Relaxed crystal structures

Li2CO3 (C2/c), relaxed in PBE:
{"group": "C2/c", "cell": {"a": 8.361, "b": 5.011, "c": 6.349, "beta": 114}, "sites": [["Li", "8f", 0.1987, 0.0502, 0.3397], ["C", "4e", 0, 0.5648, 0.25], ["O", "4e", 0, 0.8207, 0.25], ["O", "8f", 0.1473, 0.4347, 0.3152]]}

Li3PO4 (Pmn21), relaxed in PBE:
{"group": "Pmn2_1", "cell": {"a": 6.154, "b": 5.28, "c": 4.904}, "sites": [["Li", "4b", 0.2474, 0.3265, 0.986], ["Li", "2a", 0.5, 0.8453, 0.9855], ["P", "2a", 0, 0.8243, -0.0066], ["O", "4b", 0.2081, 0.686, 0.8874], ["O", "2a", 0, 0.1047, 0.8919], ["O", "2a", 0.5, 0.1813, 0.8112]]}

LiBO2 (Pna21), relaxed in PBE:
{"group": "Pna2_1", "cell": {"a": 4.523, "b": 5.912, "c": 4.408}, "sites": [["Li", "4a", 0.4311, 0.1229, 0.49], ["B", "4a", 0.058, 0.1249, 0.0048], ["O", "4a", 0.0343, 0.0809, 0.3386], ["O", "4a", 0.3763, 0.1718, 0.9264]]}

LiBO2 (P41212), relaxed in PBE:
{"group": "P4_12_12", "cell": {"a": 4.476, "c": 5.953}, "sites": [["Li", "4a", 0.7995, 0.7995, 0], ["B", "4a", 0.1913, 0.1913, 0], ["O", "8b", 0.3609, 0.2701, 0.796]]}

Li2SO4 (Cmcm), relaxed in PBE:
{"group": "Cmcm", "cell": {"a": 5.597, "b": 8.269, "c": 6.168}, "sites": [["Li", "4a", 0, 0, 0], ["Li", "4c", 0, 0.6687, 0.25], ["S", "4c", 0, 0.3524, 0.25], ["O", "8f", 0, 0.2483, 0.0535], ["O", "8g", 0.2157, 0.4616, 0.25]]}

LiBO2 (Pmc21), relaxed in PBE:
{"group": "Pmc2_1", "cell": {"a": 2.568, "b": 5.242, "c": 4.384}, "sites": [["B", "2a", 0, 0.1393, 0], ["Li", "2b", 0.5, 0.6624, 0.9801], ["O", "2a", 0, 0.1021, 0.3342], ["O", "2b", 0.5, 0.7087, 0.423]]}
